Relaxed structures: P21/m TaSe3(001) on Fd-3m PrPt2(111)

3 cells of TaSe3(001) on 4 of PrPt2(111), with [100] along [1-21]; the film is strained by +4.2% and −3.7% in the plane and +0.4% along its normal. The learned potential PET-MAD placed the film on the substrate, for up to three pairs of terminations. DFT then relaxed up to 6 Å on each side of the interface, with the rest of the substrate held and the rest of the film rigid, and the same atoms of each slab alone.

The interface (24 Pr, 48 Pt, 72 Se and 24 Ta atoms), relaxed in r2SCAN+rVV10:
168
Lattice="0 9.5147 0 -10.9866 0 0 0 0 48" pbc="T T F"
Pr -5.495 0.01 7.406
Pr -0.001 0.01 7.406
Pr -8.241 4.767 7.406
Pr -2.748 4.767 7.406
Pt -8.233 0.015 8.923
Pt -2.74 0.015 8.923
Pt -9.592 2.377 8.926
Pt -6.865 2.371 8.919
Pt -4.099 2.377 8.926
Pt -1.372 2.371 8.919
Pt -10.98 4.772 8.923
Pt -5.487 4.772 8.923
Pt -9.612 7.129 8.919
Pt -6.845 7.135 8.926
Pt -4.119 7.129 8.919
Pt -1.352 7.135 8.926
Pr -10.985 0.004 10.688
Pr -5.492 0.004 10.688
Pr -8.239 4.761 10.688
Pr -2.745 4.761 10.688
Pt -5.493 3.171 11.196
Pt 0 3.171 11.196
Pt -8.24 7.929 11.196
Pt -2.747 7.929 11.196
Pr -8.242 1.589 11.761
Pr -2.749 1.589 11.761
Pr -5.496 6.346 11.761
Pr -0.003 6.346 11.761
Pt -5.493 1.586 13.452
Pt 0 1.586 13.452
Pt -9.613 3.964 13.452
Pt -6.867 3.964 13.452
Pt -4.12 3.964 13.452
Pt -1.373 3.964 13.452
Pt -8.24 6.343 13.452
Pt -2.747 6.343 13.452
Pt -9.613 8.722 13.452
Pt -6.867 8.722 13.452
Pt -4.12 8.722 13.452
Pt -1.373 8.722 13.452
Pr -8.259 1.591 15.128
Pr -2.727 1.593 15.127
Pr -10.985 6.315 15.129
Pr -5.496 6.342 15.137
Pt -0.001 0.007 15.704
Pt -8.227 4.735 15.678
Pt -2.763 4.73 15.675
Pt -5.495 9.489 15.659
Pr -5.495 3.17 16.246
Pr -8.259 7.927 16.269
Pr -2.728 7.927 16.256
Pr -10.985 3.178 16.359
Pt -6.878 0.784 17.814
Pt -4.107 0.784 17.808
Pt -9.601 5.577 17.849
Pt -1.387 5.576 17.836
Pt -9.618 0.809 17.941
Pt -1.368 0.81 17.942
Pt -8.252 3.163 17.895
Pt -2.732 3.161 17.895
Pt -6.855 5.534 17.866
Pt -4.132 5.531 17.855
Pt -5.49 7.925 17.881
Pt 0 7.948 17.906
Pr -5.492 3.007 19.71
Pr -8.172 7.897 19.703
Pr -2.803 7.902 19.682
Pr -0.01 3.111 19.901
Pt -8.114 1.542 20.105
Pt -2.881 1.537 20.107
Pt -5.476 6.346 20.063
Pt -0.016 6.272 20.052
Se -1.875 5.25 21.505
Se -9.166 5.251 21.515
Se -5.55 4.913 21.991
Se -5.551 8.377 22.115
Se -7.438 1.686 22.432
Se -3.646 1.688 22.419
Se -9.233 8.419 22.36
Se -1.858 8.415 22.368
Se -0.051 1.609 22.528
Ta -0.041 6.557 22.937
Ta -7.347 6.596 22.983
Ta -3.748 6.593 22.964
Ta -5.548 0.827 24.206
Ta -9.171 0.822 24.277
Ta -1.921 0.822 24.274
Se -9.197 5.607 24.571
Se -1.897 5.611 24.559
Se -5.542 5.68 24.678
Se -7.349 8.511 24.937
Se -3.747 8.51 24.93
Se -3.725 2.649 24.967
Se -0.054 2.633 24.989
Se -7.369 2.651 24.972
Se -0.053 8.507 24.96
Se -9.21 0.617 27.017
Se -5.548 0.617 27.017
Se -1.886 0.617 27.017
Se -9.21 6.478 27.071
Se -5.548 6.478 27.071
Se -1.885 6.478 27.071
Se -7.378 3.424 27.429
Se -3.716 3.424 27.429
Se -0.053 3.424 27.429
Ta -7.378 8.3 27.701
Ta -3.716 8.3 27.701
Ta -0.054 8.3 27.701
Ta -9.209 2.476 29.11
Ta -5.547 2.476 29.11
Ta -1.885 2.476 29.11
Se -9.209 7.504 29.42
Se -5.547 7.504 29.42
Se -1.885 7.504 29.42
Se -7.378 0.621 29.69
Se -3.716 0.621 29.69
Se -0.054 0.621 29.69
Se -7.378 4.072 30.218
Se -3.716 4.072 30.218
Se -0.054 4.072 30.218
Se -9.21 2.101 31.897
Se -5.548 2.101 31.897
Se -1.885 2.101 31.897
Se -9.21 5.553 32.425
Se -5.548 5.553 32.425
Se -1.886 5.553 32.425
Se -7.378 8.187 32.694
Se -3.716 8.187 32.694
Se -0.054 8.187 32.694
Ta -7.379 3.699 33.005
Ta -3.716 3.699 33.005
Ta -0.054 3.699 33.005
Ta -9.209 7.39 34.413
Ta -5.547 7.39 34.413
Ta -1.885 7.39 34.413
Se -9.209 2.749 34.686
Se -5.547 2.749 34.686
Se -1.885 2.749 34.686
Se -7.378 9.213 35.039
Se -3.716 9.213 35.039
Se -0.054 9.213 35.039
Se -7.379 5.558 35.097
Se -3.717 5.558 35.097
Se -0.054 5.558 35.097
Se -9.211 7.245 37.152
Se -5.549 7.245 37.152
Se -1.887 7.245 37.152
Se -9.207 3.59 37.254
Se -5.545 3.59 37.254
Se -1.883 3.59 37.254
Se -7.379 0.567 37.493
Se -3.717 0.567 37.493
Se -0.055 0.567 37.493
Ta -7.378 5.424 37.845
Ta -3.716 5.424 37.845
Ta -0.054 5.424 37.845
Ta -9.213 9.123 39.147
Ta -5.551 9.123 39.147
Ta -1.889 9.123 39.147
Se -9.212 4.562 39.551
Se -5.55 4.562 39.551
Se -1.888 4.562 39.551
Se -7.382 7.282 39.831
Se -3.72 7.282 39.831
Se -0.058 7.282 39.831
Se -7.382 0.836 40.517
Se -3.72 0.836 40.517
Se -0.058 0.836 40.517

The strained slab of P21/m TaSe3(001) alone (72 Se and 24 Ta atoms), relaxed in r2SCAN+rVV10:
96
Lattice="0 9.5147 0 -10.9866 0 0 0 0 32" pbc="T T F"
Se -9.223 5.405 6.476
Se -5.561 5.405 6.476
Se -1.898 5.405 6.476
Se -9.216 8.45 7.221
Se -5.554 8.45 7.221
Se -1.891 8.45 7.221
Se -7.385 1.596 7.485
Se -3.723 1.596 7.485
Se -0.06 1.596 7.485
Ta -7.384 6.606 7.876
Ta -3.722 6.606 7.876
Ta -0.06 6.606 7.876
Ta -9.216 0.81 9.207
Ta -5.554 0.81 9.207
Ta -1.891 0.81 9.207
Se -9.216 5.661 9.535
Se -5.553 5.661 9.535
Se -1.891 5.661 9.535
Se -7.384 2.632 9.847
Se -3.722 2.632 9.847
Se -0.06 2.632 9.847
Se -7.385 8.487 9.907
Se -3.722 8.487 9.907
Se -0.06 8.488 9.907
Se -9.215 0.62 11.966
Se -5.553 0.62 11.966
Se -1.891 0.62 11.966
Se -9.215 6.481 12.019
Se -5.553 6.481 12.019
Se -1.89 6.481 12.019
Se -7.383 3.427 12.377
Se -3.721 3.427 12.377
Se -0.058 3.427 12.377
Ta -7.383 8.303 12.649
Ta -3.721 8.303 12.649
Ta -0.059 8.303 12.649
Ta -9.214 2.479 14.058
Ta -5.552 2.479 14.058
Ta -1.889 2.479 14.058
Se -9.214 7.507 14.368
Se -5.552 7.507 14.368
Se -1.89 7.507 14.368
Se -7.383 0.624 14.638
Se -3.721 0.624 14.638
Se -0.059 0.624 14.638
Se -7.383 4.076 15.166
Se -3.721 4.076 15.166
Se -0.059 4.076 15.166
Se -9.215 2.104 16.845
Se -5.553 2.104 16.845
Se -1.89 2.104 16.845
Se -9.215 5.556 17.373
Se -5.553 5.556 17.373
Se -1.891 5.556 17.373
Se -7.383 8.19 17.642
Se -3.721 8.19 17.642
Se -0.059 8.19 17.642
Ta -7.384 3.702 17.953
Ta -3.721 3.702 17.953
Ta -0.059 3.702 17.953
Ta -9.214 7.393 19.362
Ta -5.552 7.393 19.362
Ta -1.89 7.393 19.362
Se -9.214 2.752 19.634
Se -5.552 2.752 19.634
Se -1.89 2.752 19.634
Se -7.384 5.561 20.045
Se -3.722 5.561 20.045
Se -0.059 5.561 20.045
Se -7.383 9.216 19.988
Se -3.721 9.216 19.988
Se -0.059 9.216 19.988
Se -9.216 7.248 22.1
Se -5.554 7.248 22.1
Se -1.892 7.248 22.1
Se -9.212 3.594 22.202
Se -5.55 3.594 22.202
Se -1.888 3.594 22.202
Se -7.384 0.57 22.441
Se -3.722 0.57 22.441
Se -0.059 0.57 22.441
Ta -7.383 5.427 22.794
Ta -3.721 5.427 22.794
Ta -0.059 5.427 22.794
Ta -9.218 9.126 24.095
Ta -5.556 9.126 24.095
Ta -1.893 9.126 24.095
Se -9.217 4.565 24.5
Se -5.555 4.565 24.5
Se -1.893 4.565 24.5
Se -7.387 7.286 24.779
Se -3.725 7.286 24.779
Se -0.063 7.286 24.779
Se -7.387 0.839 25.465
Se -3.725 0.839 25.465
Se -0.063 0.839 25.465

The interface (24 Pr, 48 Pt, 72 Se and 24 Ta atoms), relaxed in r2SCAN+rVV10:
168
Lattice="0 9.5147 0 -10.9866 0 0 0 0 46.08" pbc="T T F"
Pt -8.24 0.033 6.981
Pt -2.747 0.033 6.981
Pt -9.589 2.371 6.976
Pt -6.888 2.37 6.977
Pt -4.096 2.371 6.976
Pt -1.394 2.37 6.977
Pt -5.494 4.79 6.981
Pt 0 4.79 6.981
Pt -9.634 7.127 6.977
Pt -6.843 7.128 6.976
Pt -4.141 7.127 6.977
Pt -1.349 7.128 6.976
Pr -5.496 0.003 8.048
Pr -0.003 0.003 8.048
Pr -8.242 4.76 8.048
Pr -2.749 4.76 8.048
Pt -5.494 3.169 9.169
Pt -0.001 3.169 9.169
Pt -8.241 7.926 9.169
Pt -2.748 7.926 9.169
Pr -8.243 1.587 9.654
Pr -2.75 1.587 9.654
Pr -5.497 6.344 9.654
Pr -0.003 6.344 9.654
Pt -5.493 1.586 11.374
Pt 0 1.586 11.374
Pt -9.613 3.964 11.374
Pt -6.867 3.964 11.374
Pt -4.12 3.964 11.374
Pt -1.373 3.964 11.374
Pt -8.24 6.343 11.374
Pt -2.747 6.343 11.374
Pt -9.613 8.722 11.374
Pt -6.867 8.722 11.374
Pt -4.12 8.722 11.374
Pt -1.373 8.722 11.374
Pr -8.24 1.586 13.056
Pr -2.747 1.586 13.056
Pr -5.493 6.343 13.056
Pr 0 6.343 13.056
Pt -8.245 4.804 13.546
Pt -2.75 4.775 13.649
Pt -5.447 9.489 13.591
Pt -0.047 9.484 13.589
Pr -5.459 3.172 14.064
Pr -0.038 3.173 14.06
Pr -8.241 7.94 14.089
Pr -2.75 7.915 14.405
Pt -9.606 0.767 15.74
Pt -6.888 0.771 15.74
Pt -8.247 3.191 15.667
Pt -9.609 5.554 15.811
Pt -6.886 5.556 15.803
Pt -4.123 0.798 15.862
Pt -1.382 0.803 15.851
Pt -2.759 3.148 15.928
Pt -5.49 7.912 15.882
Pt -0.019 7.91 15.882
Pt -4.114 5.556 15.979
Pt -1.394 5.551 15.978
Pr -10.904 3.236 17.272
Pr -5.605 3.251 17.28
Pr -8.246 7.767 17.39
Pt -8.254 1.73 17.887
Pt -2.748 1.29 18.246
Pt -10.917 6.281 18.187
Pt -5.598 6.284 18.185
Pr -2.771 7.79 18.232
Pr -10.78 0.04 18.462
Pr -5.719 0.065 18.452
Pr -2.759 4.404 18.662
Pr -8.269 4.806 19.047
Se -4.712 2.434 20.099
Se -0.865 2.417 20.078
Se -8.285 2.213 20.245
Se -8.282 8.636 20.635
Se -10.354 5.916 20.71
Se -6.189 5.917 20.694
Se -4.564 8.664 20.902
Se -1.016 8.66 20.896
Se -2.788 6.039 21.039
Ta -2.791 1.008 21.37
Ta -10.175 0.943 21.633
Ta -6.389 0.951 21.632
Ta -8.29 6.765 22.618
Ta -4.683 6.717 22.774
Ta -0.898 6.718 22.777
Se -8.284 1.91 23.136
Se -4.557 1.974 23.106
Se -1.024 1.974 23.098
Se -10.072 4.953 23.377
Se -6.503 4.96 23.366
Se -2.792 4.936 23.547
Se -10.094 8.539 23.465
Se -6.478 8.538 23.463
Se -2.792 8.554 23.481
Se -8.289 6.928 25.536
Se -4.627 6.928 25.536
Se -0.964 6.928 25.536
Se -8.288 1.067 25.589
Se -4.626 1.067 25.589
Se -0.964 1.067 25.589
Se -10.119 4.121 25.948
Se -6.457 4.121 25.948
Se -2.794 4.121 25.948
Ta -10.119 8.76 26.219
Ta -6.457 8.76 26.219
Ta -2.795 8.76 26.219
Ta -8.287 5.069 27.628
Ta -4.625 5.069 27.628
Ta -0.963 5.069 27.628
Se -8.288 0.041 27.938
Se -4.625 0.041 27.938
Se -0.963 0.041 27.938
Se -10.119 6.924 28.208
Se -6.457 6.924 28.208
Se -2.794 6.924 28.208
Se -10.119 3.473 28.736
Se -6.457 3.473 28.736
Se -2.795 3.473 28.736
Se -8.288 5.444 30.415
Se -4.626 5.444 30.415
Se -0.964 5.444 30.415
Se -8.289 1.992 30.944
Se -4.627 1.992 30.944
Se -0.964 1.992 30.944
Se -10.119 8.873 31.213
Se -6.457 8.873 31.213
Se -2.795 8.873 31.213
Ta -10.119 3.846 31.524
Ta -6.457 3.846 31.524
Ta -2.795 3.846 31.524
Ta -8.288 0.155 32.932
Ta -4.626 0.155 32.932
Ta -0.964 0.155 32.932
Se -8.288 4.796 33.204
Se -4.626 4.796 33.204
Se -0.964 4.796 33.204
Se -10.12 1.987 33.615
Se -6.457 1.987 33.615
Se -2.795 1.987 33.615
Se -10.119 7.847 33.558
Se -6.457 7.847 33.558
Se -2.795 7.847 33.558
Se -8.29 0.3 35.67
Se -4.628 0.3 35.67
Se -0.966 0.3 35.67
Se -8.286 3.955 35.772
Se -4.624 3.955 35.772
Se -0.961 3.955 35.772
Se -10.12 6.979 36.011
Se -6.457 6.979 36.011
Se -2.795 6.979 36.011
Ta -10.119 2.121 36.364
Ta -6.457 2.121 36.364
Ta -2.794 2.121 36.364
Ta -8.291 7.937 37.665
Ta -4.629 7.937 37.665
Ta -0.967 7.937 37.665
Se -8.291 2.983 38.07
Se -4.628 2.983 38.07
Se -0.966 2.983 38.07
Se -10.123 0.263 38.349
Se -6.461 0.263 38.349
Se -2.799 0.263 38.349
Se -10.123 6.709 39.035
Se -6.461 6.709 39.035
Se -2.799 6.709 39.035

The interface (24 Pr, 48 Pt, 72 Se and 24 Ta atoms), relaxed in r2SCAN+rVV10:
168
Lattice="0 9.5147 0 -10.9866 0 0 0 0 48" pbc="T T F"
Pt -10.973 3.194 7.31
Pt -5.48 3.194 7.31
Pt -8.227 7.952 7.31
Pt -2.733 7.952 7.31
Pr -8.242 1.591 7.597
Pr -2.749 1.591 7.597
Pr -5.495 6.348 7.597
Pr -0.002 6.348 7.597
Pt -5.501 1.586 9.525
Pt -0.008 1.586 9.525
Pt -9.607 3.956 9.534
Pt -6.862 3.97 9.53
Pt -4.113 3.956 9.534
Pt -1.368 3.97 9.53
Pt -8.248 6.344 9.525
Pt -2.755 6.344 9.525
Pt -9.608 8.728 9.53
Pt -6.86 8.713 9.534
Pt -4.115 8.728 9.53
Pt -1.367 8.713 9.534
Pr -8.241 1.585 11.139
Pr -2.748 1.585 11.139
Pr -5.494 6.342 11.139
Pr -0.001 6.342 11.139
Pt -8.241 4.755 11.762
Pt -2.747 4.755 11.762
Pt -5.494 9.512 11.762
Pt -0.001 9.512 11.762
Pr -5.497 3.171 12.316
Pr -0.004 3.171 12.316
Pr -8.244 7.928 12.316
Pr -2.75 7.928 12.316
Pt -9.613 0.793 14
Pt -6.867 0.793 14
Pt -4.12 0.793 14
Pt -1.373 0.793 14
Pt -8.24 3.172 14
Pt -2.747 3.172 14
Pt -9.613 5.55 14
Pt -6.867 5.55 14
Pt -4.12 5.55 14
Pt -1.373 5.55 14
Pt -5.493 7.929 14
Pt 0 7.929 14
Pr -5.495 3.16 15.631
Pr -0.001 3.149 15.663
Pr -8.235 7.931 15.674
Pr -2.749 7.932 15.668
Pt -5.497 6.359 16.148
Pt -8.254 1.588 16.24
Pt -2.74 1.591 16.241
Pt -10.973 6.429 16.29
Pr -8.309 4.78 16.823
Pr -2.683 4.779 16.822
Pr -5.497 0.024 16.915
Pr -0.001 9.492 16.88
Pt -5.503 4.72 18.24
Pt -6.872 7.162 18.31
Pt -4.115 7.157 18.301
Pt -9.652 2.361 18.446
Pt -6.88 2.383 18.435
Pt -4.134 2.371 18.437
Pt -0.004 4.696 18.389
Pt -8.237 9.494 18.441
Pt -2.757 9.493 18.438
Pt -1.364 2.375 18.451
Pt -1.383 7.109 18.544
Pt -9.614 7.109 18.575
Pr -7.739 4.898 20.159
Pr -3.286 4.893 20.159
Pr -0.04 0.149 20.266
Pr -5.538 0.727 20.509
Se -5.538 7.352 21.298
Se -9.202 7.489 21.373
Se -1.86 7.492 21.395
Se -5.529 4.53 22.42
Se -7.398 1.86 22.61
Se -3.665 1.862 22.61
Se -9.277 4.553 22.551
Se -1.784 4.557 22.564
Se -0.04 1.849 22.707
Ta -7.365 6.413 23.092
Ta -3.708 6.413 23.099
Ta -0.031 6.433 23.052
Ta -5.532 2.701 24.41
Ta -9.193 2.714 24.465
Ta -1.871 2.714 24.468
Se -9.211 7.489 24.595
Se -5.535 7.508 24.562
Se -1.853 7.48 24.6
Se -7.349 4.56 25.09
Se -3.719 4.559 25.093
Se -0.037 4.562 25.137
Se -7.358 0.897 25.164
Se -3.706 0.897 25.164
Se -0.04 0.886 25.179
Se -9.195 2.964 27.168
Se -5.533 2.964 27.168
Se -1.871 2.964 27.168
Se -9.194 6.618 27.221
Se -5.532 6.618 27.221
Se -1.87 6.618 27.221
Se -7.363 0.157 27.58
Se -3.7 0.157 27.58
Se -0.038 0.157 27.58
Ta -7.363 4.796 27.852
Ta -3.701 4.796 27.852
Ta -0.039 4.796 27.852
Ta -9.194 1.105 29.26
Ta -5.531 1.105 29.26
Ta -1.869 1.105 29.26
Se -9.194 5.592 29.571
Se -5.532 5.592 29.571
Se -1.869 5.592 29.571
Se -7.363 2.96 29.84
Se -3.701 2.96 29.84
Se -0.038 2.96 29.84
Se -7.363 9.023 30.369
Se -3.701 9.023 30.369
Se -0.039 9.023 30.369
Se -9.195 1.48 32.047
Se -5.532 1.48 32.047
Se -1.87 1.48 32.047
Se -9.195 7.543 32.576
Se -5.533 7.543 32.576
Se -1.87 7.543 32.576
Se -7.363 4.909 32.845
Se -3.701 4.909 32.845
Se -0.039 4.909 32.845
Ta -7.363 9.397 33.156
Ta -3.701 9.397 33.156
Ta -0.039 9.397 33.156
Ta -9.194 5.706 34.564
Ta -5.532 5.706 34.564
Ta -1.87 5.706 34.564
Se -9.194 0.832 34.836
Se -5.532 0.832 34.836
Se -1.87 0.832 34.836
Se -7.363 3.883 35.19
Se -3.701 3.883 35.19
Se -0.039 3.883 35.19
Se -7.364 7.537 35.248
Se -3.701 7.537 35.248
Se -0.039 7.537 35.248
Se -9.196 5.851 37.303
Se -5.534 5.851 37.303
Se -1.872 5.851 37.303
Se -9.192 9.505 37.404
Se -5.53 9.505 37.404
Se -1.868 9.505 37.404
Se -7.364 3.014 37.643
Se -3.701 3.014 37.643
Se -0.039 3.014 37.643
Ta -7.363 7.671 37.996
Ta -3.701 7.671 37.996
Ta -0.038 7.671 37.996
Ta -9.198 3.973 39.298
Ta -5.535 3.973 39.298
Ta -1.873 3.973 39.298
Se -9.197 8.534 39.702
Se -5.535 8.534 39.702
Se -1.872 8.534 39.702
Se -7.367 5.813 39.981
Se -3.705 5.813 39.981
Se -0.042 5.813 39.981
Se -7.367 2.745 40.668
Se -3.705 2.745 40.668
Se -0.043 2.745 40.668
